Relaxed structures from a DFT study of interstitial H in amorphous In-Ga-Zn oxide (In:Ga:Zn = 2:3:1)

They can include metastable forms and reference structures, such as a clean host or a free molecule. Learned potentials proposed many of the starting structures, and made any amorphous part.

A periodic cell (Ga36HIn24O102Zn12, charge -1), relaxed in HSE06:
175
Lattice="12.9499 0 0 0 12.9499 0 0 0 12.9499" pbc="T T T"
In 11.675 3.149 0.132
O 0.238 6.856 0.164
O 7.965 6.451 0.253
Zn 9.961 10.374 0.442
Ga 0.327 12.82 0.356
O 0.318 1.802 0.461
O 6.336 8.863 0.572
O 4.984 0.804 0.673
Zn 9.648 5.672 0.737
O 6.49 11.49 1.036
O 1.454 11.533 1.219
In 6.593 5.239 1.316
O 3.069 5.53 1.441
O 10.164 2.083 1.515
O 2.656 2.408 1.547
O 9.39 11.985 1.473
In 3.014 0.116 1.605
Ga 8.407 2.528 1.6
In 12.222 8.333 1.566
O 5.498 3.441 1.706
O 12.615 4.163 1.712
O 12.077 12.6 1.801
In 1.054 5.674 1.881
O 10.447 6.912 1.938
O 1.857 8.41 1.858
Ga 7.686 12.492 1.896
In 3.875 7.703 2.104
Ga 6.528 9.9 2.108
O 8.301 4.283 2.216
O 10.143 9.596 2.239
O 7.436 1.224 2.483
Ga 10.915 0.827 2.598
Zn 5.517 1.457 2.559
In 0.781 2.454 2.596
O 5.614 6.535 2.565
In 3.672 3.926 2.741
O 4.86 9.541 2.806
O 7.676 8.502 3.025
O 0.06 6.931 3.137
Ga 9.476 8.109 3.056
In 0.521 11.61 3.113
O 12.765 9.576 3.234
Ga 9.534 11.105 3.241
O 4.241 12.528 3.169
O 1.609 0.549 3.26
O 7.578 11.253 3.386
Zn 11.419 5.983 3.542
O 12.047 1.909 3.628
O 1.651 4.159 3.631
Ga 1.488 8.637 3.758
Ga 3.997 10.81 3.82
Ga 6.691 7.188 3.886
O 4.422 2.183 3.986
O 10.182 12.738 3.958
Ga 8.488 4.261 4.112
O 3.064 7.661 4.078
O 2.188 10.55 4.197
Zn 3.12 0.819 4.526
O 9.216 2.505 4.52
O 8.078 6.105 4.455
O 10.552 7.592 4.531
O 4.404 4.818 4.567
O 10.279 4.891 4.609
O 9.938 10.188 4.771
O 6.983 3.482 4.972
In 11.177 3.019 5.103
In 11.784 9.309 5.149
O 12.543 11.613 5.162
Zn 6.787 11.755 5.204
Ga 5.161 3.308 5.271
O 5.782 7.663 5.375
O 4.942 11.005 5.375
Ga 1.495 4.291 5.507
In 3.948 6.549 5.586
O 0.748 8.657 5.597
Ga 11.015 12.663 5.628
Ga 9.456 6.602 5.719
Ga 7.903 2.017 5.75
O 6.769 0.599 5.92
O 12.633 4.257 6.02
O 2.563 2.946 6.054
O 1.949 5.978 6.137
O 2.565 0.161 6.225
O 8.643 8.203 6.334
In 1.384 11.413 6.268
O 11.219 1.38 6.392
Ga 9.328 10.04 6.5
O 7.495 10.412 6.533
Ga 6.842 8.45 6.671
Ga 1.039 7.401 6.886
O 5.331 2.87 7.037
Ga 4.336 10.65 7.044
O 10.031 11.846 6.971
O 11.056 9.435 7.202
Ga 2.353 1.683 7.336
O 8.625 2.468 7.417
O 9.737 5.923 7.384
O 2.639 10.221 7.386
O 12.294 6.919 7.529
Zn 5.595 0.866 7.612
O 4.434 6.035 7.596
Ga 12.25 5.033 7.685
O 5.426 9.256 7.669
O 0.368 11.713 8.072
Ga 5 4.31 8.164
O 7.011 7.323 8.228
O 5.139 11.905 8.17
O 0.767 1.786 8.265
In 10.497 1.918 8.269
Zn 6.709 10.77 8.299
O 2.032 7.732 8.397
In 11.412 11.159 8.415
O 3.633 1.201 8.648
Ga 8.735 6.86 8.602
O 11.295 3.807 8.718
O 0.824 4.864 8.682
O 7.07 0.868 9.045
Ga 7.561 2.66 8.966
O 3.425 3.891 9.007
Ga 11.601 7.925 8.978
O 6.613 4.242 9.065
In 2.596 5.822 9.101
In 5.109 7.731 9.087
O 11.387 0.344 9.326
O 9.765 8.331 9.285
In 2.01 9.632 9.402
O 8.229 10.933 9.388
In 0.854 0.195 9.58
O 12.649 9.35 9.597
Zn 0.552 3.261 9.685
Zn 4.091 12.472 9.756
Ga 3.598 2.449 10.145
O 9.081 2.817 10.055
O 3.969 9.139 10.111
O 2.276 11.678 10.07
O 8.673 5.858 10.167
O 4.557 6.074 10.249
O 11.697 6.546 10.309
Ga 7.556 12.504 10.255
In 10.416 4.718 10.436
Ga 9.244 9.754 10.354
O 10.744 10.895 10.508
O 1.733 1.989 10.687
O 5.343 2.293 10.673
In 6.673 5.627 10.702
O 6.506 7.839 11.009
O 1.911 6.157 11.1
Ga 10.86 12.86 11.05
O 6.291 11.602 11.152
H 4.276 0.083 11.271
O 8.963 0.118 11.28
O 12.562 4.167 11.359
Ga 0.12 5.961 11.427
Ga 12.483 10.146 11.369
O 1.352 9.651 11.61
O 12.613 12.178 11.636
Ga 9.079 1.975 11.705
O 10.89 1.619 11.839
In 4.903 9.148 11.961
O 3.323 3.461 12.063
O 8.901 9.324 12.088
Zn 2.386 11.323 12.068
In 3.642 5.597 12.201
O 5.728 4.914 12.402
O 10.031 4.304 12.467
Ga 7.613 8.082 12.488
O 2.223 0.335 12.639
Ga 2.035 2.205 12.596
In 5.406 2.696 12.635
Ga 5.34 12.186 12.596
O 7.71 2.426 12.831
Zn 1.811 8.222 12.822
O 4.076 10.85 12.82
O 3.736 7.657 12.898
O 11.707 9.596 12.924

A periodic cell (Ga36HIn24O102Zn12, charge -1), relaxed in r2SCAN:
175
Lattice="12.9499 0 0 0 12.9499 0 0 0 12.9499" pbc="T T T"
O 11.707 9.64 -0.001
In 11.631 3.177 0.163
O 0.239 6.941 0.173
O 7.955 6.39 0.31
Ga 0.358 12.848 0.314
Zn 9.94 10.358 0.426
O 0.279 1.827 0.518
O 6.303 8.753 0.633
O 5.017 0.756 0.672
Zn 9.591 5.558 0.846
O 6.758 11.375 0.906
O 1.531 11.583 1.175
In 6.526 5.181 1.27
O 10.077 2.008 1.435
O 3.109 5.537 1.426
O 2.652 2.466 1.542
O 9.491 11.989 1.499
In 3.041 0.182 1.6
Ga 8.322 2.498 1.599
In 12.201 8.358 1.581
O 5.475 3.377 1.703
O 12.566 4.244 1.744
O 12.125 12.555 1.757
In 1.091 5.729 1.87
O 10.445 6.848 1.946
O 1.926 8.441 1.857
Ga 7.773 12.468 1.914
In 3.951 7.736 2.088
Ga 6.602 9.832 2.121
O 8.265 4.261 2.218
O 10.151 9.531 2.232
Ga 10.87 0.734 2.491
O 7.411 1.172 2.517
Zn 5.487 1.312 2.65
In 0.768 2.501 2.593
O 5.617 6.478 2.623
In 3.706 3.951 2.763
O 4.931 9.565 2.854
O 4.392 12.515 3.033
O 0.073 6.961 3.15
Ga 9.486 8.035 3.064
O 7.699 8.457 3.074
In 0.576 11.633 3.109
O 12.812 9.599 3.226
O 1.642 0.589 3.257
Ga 9.574 11.022 3.263
O 7.618 11.194 3.355
O 12.001 1.879 3.49
Zn 11.468 5.925 3.489
O 1.643 4.213 3.623
Ga 1.567 8.695 3.742
Ga 4.086 10.891 3.836
Ga 6.684 7.17 3.95
O 10.206 12.672 3.928
O 4.402 2.166 4.03
Ga 8.481 4.265 4.1
O 3.104 7.653 4.067
O 2.267 10.586 4.16
O 9.248 2.482 4.368
O 8.082 6.096 4.52
O 10.59 7.56 4.539
O 4.441 4.77 4.628
O 10.266 4.892 4.561
Zn 2.878 1.142 4.681
O 9.95 10.115 4.811
In 11.193 3.012 4.984
O 7.065 3.464 5.095
In 11.824 9.273 5.156
O 12.584 11.546 5.172
Zn 6.917 11.647 5.242
Ga 5.246 3.256 5.285
O 5.812 7.717 5.449
O 5 11.124 5.414
Ga 1.375 4.358 5.497
In 3.974 6.548 5.587
O 0.842 8.762 5.613
Ga 11.05 12.584 5.58
Ga 8.095 1.972 5.714
Ga 9.536 6.545 5.727
O 6.976 0.549 5.83
O 2.23 2.824 5.965
O 12.514 4.328 6.004
O 1.942 5.996 6.111
O 2.36 0.185 6.236
O 11.363 1.326 6.199
In 1.419 11.303 6.294
O 7.553 10.31 6.499
O 8.745 8.068 6.592
Ga 9.369 10.026 6.58
Ga 6.879 8.535 6.768
Ga 1.066 7.44 6.872
O 5.202 2.697 7.032
O 10.085 11.831 6.962
Ga 4.472 10.767 7.112
Ga 1.926 1.655 7.33
O 8.921 2.495 7.323
O 11.13 9.453 7.256
O 9.939 5.866 7.404
O 2.775 10.248 7.406
Zn 5.912 0.765 7.469
O 12.298 7.051 7.464
O 4.425 5.939 7.564
Ga 12.017 5.181 7.655
O 5.457 9.328 7.821
In 10.967 1.888 8.13
Ga 4.928 4.187 8.149
O 6.964 7.269 8.242
O 0.525 11.676 8.225
O 0.336 1.788 8.325
O 5.199 12.039 8.267
O 2.064 7.765 8.364
Ga 8.775 6.97 8.495
In 11.487 11.205 8.466
O 0.691 4.915 8.589
O 2.926 1.137 8.825
Ga 7.83 2.769 8.811
O 11.288 3.836 8.787
O 3.289 3.851 8.907
Ga 11.576 8.06 8.913
O 7.154 1.063 8.971
In 5.019 7.608 9.032
O 6.537 4.086 9.06
In 2.488 5.811 9.07
O 11.205 0.23 9.296
O 9.723 8.45 9.278
Zn 6.185 10.53 9.286
In 2.044 9.734 9.4
O 8.095 11.028 9.473
O 12.643 9.442 9.614
In 1.063 0.22 9.702
Zn 0.264 3.402 9.703
Zn 4.267 12.851 9.891
O 8.682 5.908 10.045
O 3.842 8.933 10.124
Ga 3.194 2.534 10.16
O 9.018 3.014 10.171
O 4.497 5.927 10.191
O 2.578 11.742 10.229
Ga 7.593 12.704 10.176
O 11.667 6.663 10.252
Ga 9.174 9.842 10.388
In 10.36 4.776 10.488
In 6.705 5.538 10.623
O 10.699 10.925 10.624
O 4.723 1.723 10.744
O 1.381 2.168 10.787
H 6.212 9.92 10.797
O 5.977 12.335 10.996
O 1.852 6.159 11.082
O 6.464 7.579 11.088
Ga 10.815 12.894 11.064
O 8.916 0.2 11.35
O 12.402 4.331 11.423
Ga 0.055 6.1 11.417
Ga 12.47 10.194 11.389
O 1.347 9.706 11.627
O 12.661 12.235 11.586
O 10.914 1.677 11.776
Ga 9.079 2.088 11.755
In 4.923 9.093 11.907
O 3.243 3.513 12.006
O 8.831 9.308 12.113
In 3.637 5.623 12.154
Zn 2.437 11.301 12.167
O 5.726 4.745 12.313
O 9.888 4.21 12.522
Ga 7.585 8 12.5
O 2.274 0.436 12.58
Ga 1.963 2.289 12.641
In 5.327 2.595 12.559
Ga 5.497 12.131 12.742
O 7.597 2.389 12.831
Zn 1.822 8.275 12.824
O 4.184 10.868 12.809
O 3.725 7.658 12.882

A periodic cell (Ga36HIn24O102Zn12, charge -1), relaxed in HSE06:
175
Lattice="12.9499 0 0 0 12.9499 0 0 0 12.9499" pbc="T T T"
In 11.637 3.168 0.141
O 0.247 6.941 0.171
O 7.934 6.386 0.309
Ga 0.346 12.842 0.322
Zn 9.944 10.331 0.425
O 0.28 1.813 0.503
O 6.314 8.77 0.617
O 5.003 0.755 0.669
Zn 9.578 5.576 0.837
O 6.736 11.386 0.927
O 1.523 11.594 1.187
In 6.518 5.176 1.27
O 10.079 2.007 1.442
O 3.095 5.529 1.43
O 2.645 2.454 1.541
O 9.484 11.967 1.495
In 3.024 0.187 1.607
Ga 8.326 2.495 1.594
In 12.206 8.357 1.585
O 5.455 3.389 1.691
O 12.611 4.218 1.688
O 12.13 12.567 1.78
In 1.083 5.72 1.855
O 10.436 6.861 1.947
O 1.943 8.445 1.87
Ga 7.779 12.46 1.92
In 3.947 7.731 2.1
Ga 6.595 9.833 2.116
O 8.247 4.252 2.221
O 10.167 9.532 2.237
Ga 10.886 0.757 2.507
O 7.406 1.168 2.495
Zn 5.479 1.302 2.644
In 0.763 2.502 2.573
O 5.627 6.49 2.609
In 3.693 3.944 2.756
O 4.928 9.566 2.851
O 4.372 12.51 3.023
O 0.066 6.951 3.116
Ga 9.488 8.048 3.066
O 7.702 8.461 3.066
In 0.581 11.63 3.113
O 12.821 9.597 3.227
O 1.63 0.596 3.257
Ga 9.585 11.03 3.254
O 7.629 11.196 3.359
O 12.003 1.917 3.491
Zn 11.45 5.961 3.506
O 1.637 4.198 3.62
Ga 1.581 8.707 3.75
Ga 4.081 10.89 3.834
Ga 6.691 7.173 3.942
O 10.221 12.678 3.924
O 4.403 2.171 4.027
Ga 8.485 4.267 4.097
O 3.115 7.658 4.078
O 2.265 10.586 4.167
O 9.25 2.493 4.391
O 8.086 6.098 4.513
O 10.582 7.571 4.545
O 4.435 4.77 4.613
O 10.269 4.892 4.558
Zn 2.856 1.169 4.682
O 9.971 10.126 4.801
In 11.19 3.021 4.99
O 7.066 3.47 5.09
In 11.833 9.283 5.155
Zn 6.912 11.65 5.247
O 12.596 11.555 5.175
Ga 5.249 3.264 5.274
O 5.822 7.702 5.445
O 4.987 11.122 5.417
Ga 1.375 4.36 5.487
In 3.981 6.538 5.582
O 0.828 8.728 5.6
Ga 11.054 12.588 5.578
Ga 8.092 1.988 5.728
Ga 9.52 6.56 5.731
O 6.985 0.557 5.838
O 2.221 2.83 5.973
O 12.517 4.328 6.006
O 1.949 5.992 6.104
O 2.348 0.204 6.24
O 11.352 1.335 6.199
In 1.408 11.34 6.319
O 7.558 10.313 6.5
O 8.739 8.087 6.57
Ga 9.374 10.022 6.561
Ga 6.879 8.542 6.76
Ga 1.066 7.427 6.872
O 10.094 11.824 6.949
O 5.21 2.722 7.022
Ga 4.459 10.76 7.113
Ga 1.921 1.667 7.336
O 8.911 2.49 7.341
O 11.134 9.461 7.251
O 9.916 5.885 7.401
O 2.752 10.272 7.42
Zn 5.925 0.762 7.474
O 12.305 7.037 7.487
O 4.435 5.946 7.56
Ga 12.046 5.17 7.663
O 5.445 9.322 7.812
In 10.967 1.891 8.126
Ga 4.935 4.198 8.147
O 6.976 7.294 8.241
O 0.492 11.716 8.22
O 0.335 1.786 8.337
O 5.19 12.033 8.264
O 2.06 7.753 8.365
Ga 8.775 6.963 8.508
In 11.475 11.21 8.461
O 0.712 4.903 8.594
O 2.929 1.149 8.823
Ga 7.827 2.77 8.828
O 11.282 3.84 8.779
O 3.31 3.863 8.926
Ga 11.587 8.054 8.927
O 7.147 1.066 8.989
In 5.038 7.6 9.033
O 6.537 4.091 9.07
In 2.495 5.813 9.083
O 11.163 0.235 9.283
O 9.735 8.44 9.278
Zn 6.181 10.519 9.28
In 2.058 9.71 9.412
O 8.086 11.018 9.489
O 12.659 9.438 9.615
In 1.087 0.221 9.689
Zn 0.267 3.395 9.711
Zn 4.271 12.85 9.893
O 8.677 5.896 10.051
O 3.851 8.913 10.12
Ga 3.203 2.539 10.164
O 9.014 3.02 10.184
O 4.497 5.937 10.195
O 2.566 11.735 10.213
Ga 7.587 12.695 10.181
O 11.673 6.657 10.263
Ga 9.181 9.835 10.382
In 10.359 4.775 10.487
In 6.702 5.531 10.635
O 10.705 10.919 10.602
O 4.715 1.721 10.763
O 1.399 2.153 10.786
H 6.207 9.908 10.807
O 5.976 12.329 11.005
O 1.856 6.139 11.087
O 6.467 7.569 11.082
Ga 10.814 12.893 11.051
O 8.916 0.195 11.341
O 12.406 4.323 11.408
Ga 0.059 6.089 11.422
Ga 12.479 10.193 11.387
O 1.355 9.703 11.628
O 12.645 12.226 11.598
Ga 9.073 2.072 11.748
O 10.902 1.668 11.783
In 4.92 9.082 11.907
O 3.24 3.51 12.016
O 8.839 9.289 12.1
In 3.637 5.616 12.155
Zn 2.435 11.307 12.161
O 5.722 4.74 12.313
O 9.921 4.233 12.522
Ga 7.581 7.997 12.492
O 2.273 0.422 12.588
Ga 1.968 2.272 12.638
In 5.319 2.594 12.568
Ga 5.487 12.127 12.747
O 7.605 2.395 12.829
Zn 1.83 8.274 12.838
O 4.184 10.858 12.785
O 3.736 7.644 12.893
O 11.718 9.623 12.943

A periodic cell (Ga36HIn24O102Zn12, charge -1), relaxed in r2SCAN:
175
Lattice="12.9499 0 0 0 12.9499 0 0 0 12.9499" pbc="T T T"
O 11.948 9.595 0.08
In 11.635 3.074 0.171
O 0.263 6.799 0.238
Zn 10.114 10.402 0.297
Ga 0.366 12.768 0.27
O 0.296 1.725 0.488
O 8.016 6.411 0.487
O 5.052 0.733 0.659
O 6.374 8.766 0.696
Zn 9.656 5.559 0.933
O 6.732 11.37 0.874
O 1.527 11.495 1.13
In 6.511 5.162 1.153
O 10.057 2.045 1.459
O 3.025 5.489 1.454
O 9.496 12.124 1.504
In 3.058 0.06 1.558
O 2.634 2.391 1.572
O 5.422 3.394 1.632
In 12.236 8.284 1.614
Ga 8.32 2.532 1.653
O 12.577 4.1 1.748
O 12.112 12.478 1.695
Ga 7.741 12.507 1.823
O 1.832 8.459 1.875
In 1.012 5.606 1.96
O 10.48 6.905 2.05
In 3.827 7.637 2.145
O 8.216 4.282 2.244
O 10.081 9.618 2.157
Ga 6.599 9.841 2.175
Ga 10.82 0.657 2.384
O 7.393 1.183 2.52
Zn 5.484 1.438 2.521
O 5.572 6.449 2.528
In 0.771 2.379 2.622
In 3.643 3.894 2.735
O 4.892 9.499 2.83
Ga 9.48 8.164 3.104
In 0.562 11.561 3.063
O 4.278 12.482 3.144
O 1.632 0.473 3.207
O 7.659 8.46 3.153
Ga 9.551 11.095 3.21
O 0.114 6.941 3.254
O 12.73 9.563 3.281
O 7.574 11.229 3.286
O 11.956 1.8 3.444
O 1.585 4.146 3.694
Zn 11.45 6.09 3.716
Ga 1.452 8.621 3.798
Ga 4.043 10.771 3.847
Ga 6.617 7.107 3.877
O 10.23 12.695 3.929
O 4.404 2.094 3.991
Ga 8.418 4.281 4.102
O 2.996 7.606 4.09
O 2.228 10.513 4.191
O 9.24 2.534 4.357
Zn 3.118 0.713 4.512
O 4.396 4.722 4.535
O 10.193 4.954 4.576
O 7.957 6.045 4.575
O 10.491 7.631 4.656
O 9.775 10.088 4.721
In 11.214 3.122 4.846
O 7.005 3.431 5.1
Zn 6.892 11.673 5.098
Ga 5.17 3.23 5.24
In 11.737 9.456 5.193
O 12.596 11.589 5.152
O 5.641 7.462 5.382
O 5.049 11.076 5.354
Ga 11.24 12.853 5.473
Ga 1.333 4.386 5.577
In 3.812 6.415 5.583
Ga 8.12 2.037 5.718
Ga 9.384 6.552 5.748
O 0.736 8.846 5.727
O 7.178 0.503 5.977
O 12.459 4.474 5.97
O 2.308 0.209 6.135
O 11.664 1.57 6.109
O 2.326 3.043 6.228
O 1.792 6.102 6.172
In 1.478 11.249 6.316
O 8.338 8.062 6.433
Ga 9.102 9.76 6.425
O 7.719 10.861 6.651
Ga 6.531 7.855 6.917
O 5.137 2.594 6.963
Ga 0.961 7.547 7.006
O 10.269 12.457 6.994
O 10.834 9.652 7.125
Ga 4.695 10.695 7.112
Ga 1.923 1.637 7.281
O 8.983 2.469 7.329
Zn 5.741 0.809 7.409
O 9.81 5.937 7.415
O 2.935 10.264 7.402
O 4.323 5.675 7.459
Zn 8.375 12.472 7.518
Ga 12.101 5.167 7.706
O 12.223 7.088 7.671
O 5.567 9.185 7.672
In 11.081 1.793 8.08
Ga 4.912 4.048 8.089
O 0.47 11.674 8.134
O 5.206 12.114 8.14
O 0.353 1.738 8.356
In 11.4 11.262 8.386
O 6.976 7.017 8.507
O 1.96 7.827 8.515
O 0.79 4.876 8.582
Ga 8.82 6.875 8.684
O 7.283 0.928 8.81
O 2.937 1.107 8.774
Ga 7.871 2.729 8.809
O 11.305 3.826 8.77
O 6.535 4.013 9.008
In 2.611 5.838 8.98
Ga 11.534 7.989 9.201
O 3.524 3.918 9.265
O 9.706 8.427 9.292
O 8.726 11.48 9.334
O 11.253 0.191 9.441
In 2.47 9.686 9.417
In 6.443 9.309 9.599
In 1.032 0.129 9.699
Zn 0.348 3.359 9.704
O 12.216 9.634 9.669
Zn 4.308 12.69 9.786
Ga 3.25 2.38 10.172
O 9.027 2.978 10.184
O 8.681 5.857 10.22
O 4.394 6.329 10.213
H 4.411 7.317 10.187
O 4.35 9.122 10.207
O 2.638 11.69 10.185
Ga 7.482 12.615 10.183
In 6.543 5.738 10.353
O 11.667 6.594 10.435
Ga 9.018 9.888 10.407
In 10.372 4.693 10.533
O 4.803 1.55 10.736
O 1.443 2.098 10.793
O 5.945 11.972 10.934
O 1.867 6.024 11.057
Ga 10.481 12.865 11.088
O 6.48 7.68 11.249
O 10.504 11.025 11.302
O 12.427 4.197 11.417
Ga 12.523 10.237 11.42
O 8.624 0.32 11.455
Ga 0.105 5.955 11.493
O 1.426 9.551 11.454
O 12.936 12.125 11.505
Ga 8.994 2.154 11.819
O 10.794 1.573 11.862
O 3.312 3.401 12.073
Zn 2.402 11.242 12.112
O 5.68 4.819 12.16
In 3.578 5.534 12.18
In 4.889 9.033 12.196
O 8.947 9.192 12.161
In 5.342 2.603 12.495
O 2.366 0.376 12.569
O 9.932 4.205 12.585
Ga 7.693 7.975 12.606
Ga 1.986 2.205 12.652
Ga 5.474 12.112 12.697
Zn 1.733 8.245 12.848
O 7.545 2.549 12.896
O 3.637 7.582 12.94
O 4.139 10.872 12.895

A periodic cell (Ga36HIn24O102Zn12, charge -1), relaxed in HSE06:
175
Lattice="12.9499 0 0 0 12.9499 0 0 0 12.9499" pbc="T T T"
O 3.655 7.568 0.004
In 11.636 3.06 0.149
O 11.968 9.569 0.069
O 0.275 6.788 0.233
Zn 10.128 10.369 0.28
Ga 0.361 12.759 0.274
O 0.298 1.711 0.469
O 8.001 6.411 0.49
O 5.04 0.737 0.661
O 6.392 8.799 0.679
Zn 9.654 5.587 0.916
O 6.715 11.393 0.901
O 1.525 11.506 1.143
In 6.506 5.162 1.16
O 10.065 2.058 1.463
O 3.016 5.483 1.463
O 9.491 12.159 1.526
In 3.04 0.071 1.572
O 2.623 2.382 1.578
Ga 8.328 2.538 1.648
O 5.402 3.409 1.626
In 12.271 8.278 1.609
O 12.612 4.081 1.695
O 12.118 12.49 1.71
Ga 7.739 12.516 1.842
O 1.836 8.455 1.877
In 1.01 5.593 1.95
O 10.484 6.941 2.032
O 10.066 9.649 2.146
O 8.2 4.278 2.249
In 3.822 7.632 2.154
Ga 6.596 9.848 2.176
Ga 10.821 0.667 2.392
O 7.387 1.2 2.508
Zn 5.481 1.463 2.506
O 5.58 6.465 2.521
In 0.757 2.376 2.605
In 3.626 3.887 2.733
O 4.89 9.501 2.826
Ga 9.486 8.196 3.095
O 7.661 8.465 3.146
In 0.563 11.56 3.067
O 4.245 12.477 3.146
O 1.613 0.479 3.209
O 0.112 6.929 3.227
Ga 9.554 11.115 3.207
O 12.735 9.56 3.278
O 7.578 11.235 3.295
O 11.95 1.83 3.446
O 1.573 4.13 3.686
Zn 11.429 6.114 3.695
Ga 1.459 8.624 3.801
Ga 4.037 10.768 3.846
Ga 6.624 7.113 3.874
O 10.252 12.698 3.937
O 4.406 2.098 3.989
Ga 8.426 4.283 4.102
O 2.999 7.604 4.093
O 2.224 10.507 4.198
O 9.24 2.544 4.381
Zn 3.102 0.722 4.508
O 4.378 4.715 4.527
O 10.204 4.949 4.562
O 7.963 6.046 4.561
O 10.48 7.639 4.645
O 9.796 10.088 4.704
In 11.207 3.119 4.863
O 7.008 3.44 5.103
Zn 6.889 11.678 5.111
Ga 5.177 3.236 5.23
In 11.748 9.46 5.188
O 12.611 11.585 5.159
O 5.645 7.436 5.384
O 5.042 11.072 5.352
Ga 11.244 12.84 5.486
Ga 1.332 4.376 5.564
In 3.81 6.404 5.577
Ga 8.12 2.052 5.736
Ga 9.368 6.572 5.738
O 0.723 8.814 5.716
O 7.19 0.514 5.986
O 12.466 4.448 5.985
O 2.301 0.212 6.14
O 11.632 1.564 6.124
O 2.303 3.028 6.227
O 1.789 6.091 6.156
In 1.48 11.266 6.332
O 8.324 8.087 6.403
Ga 9.119 9.769 6.406
O 7.74 10.867 6.646
Ga 6.531 7.88 6.906
O 5.139 2.614 6.955
Ga 0.964 7.529 7.003
O 10.275 12.411 6.987
O 10.845 9.652 7.11
Ga 4.686 10.706 7.111
Ga 1.916 1.635 7.29
O 8.98 2.462 7.349
Zn 5.755 0.823 7.404
O 9.771 5.958 7.399
O 2.927 10.273 7.411
O 4.3 5.67 7.455
Zn 8.388 12.466 7.534
Ga 12.147 5.145 7.718
O 12.237 7.061 7.697
O 5.566 9.201 7.665
In 11.095 1.801 8.095
Ga 4.912 4.056 8.088
O 0.466 11.69 8.138
O 5.19 12.132 8.125
O 0.351 1.723 8.377
In 11.413 11.258 8.382
O 6.967 7.044 8.502
O 1.972 7.818 8.505
O 0.818 4.859 8.599
Ga 8.805 6.878 8.679
O 7.274 0.94 8.822
O 2.932 1.109 8.781
Ga 7.868 2.736 8.821
O 11.304 3.833 8.769
O 6.535 4.026 9.006
In 2.622 5.836 8.992
Ga 11.529 7.978 9.21
O 3.532 3.915 9.267
O 9.706 8.419 9.286
O 11.206 0.187 9.428
In 2.504 9.663 9.421
O 8.713 11.495 9.363
In 6.447 9.27 9.592
In 1.065 0.116 9.703
Zn 0.359 3.345 9.722
O 12.194 9.632 9.673
Zn 4.314 12.689 9.788
Ga 3.259 2.383 10.175
O 9.018 3 10.194
O 8.674 5.852 10.206
O 4.4 6.314 10.223
H 4.421 7.298 10.202
O 4.364 9.087 10.213
O 2.651 11.67 10.172
Ga 7.456 12.621 10.187
In 6.545 5.731 10.363
O 11.67 6.586 10.445
Ga 8.99 9.877 10.394
In 10.37 4.701 10.53
O 4.806 1.567 10.747
O 1.465 2.082 10.798
O 5.931 11.991 10.951
O 1.876 6.018 11.066
Ga 10.424 12.865 11.066
O 6.474 7.656 11.262
O 10.503 11.04 11.321
O 8.592 0.342 11.45
O 12.43 4.189 11.406
O 1.439 9.535 11.44
Ga 12.538 10.232 11.416
Ga 0.111 5.943 11.494
O 0.041 12.101 11.503
Ga 8.983 2.164 11.816
O 10.771 1.563 11.861
O 3.31 3.403 12.087
O 8.954 9.172 12.141
Zn 2.4 11.244 12.106
O 5.678 4.819 12.171
In 3.582 5.525 12.188
In 4.894 9.019 12.199
In 5.337 2.607 12.502
O 2.383 0.367 12.582
O 9.959 4.225 12.58
Ga 7.692 7.974 12.602
Ga 1.995 2.189 12.654
Ga 5.46 12.11 12.713
Zn 1.748 8.225 12.839
O 7.546 2.567 12.899
O 4.141 10.852 12.874
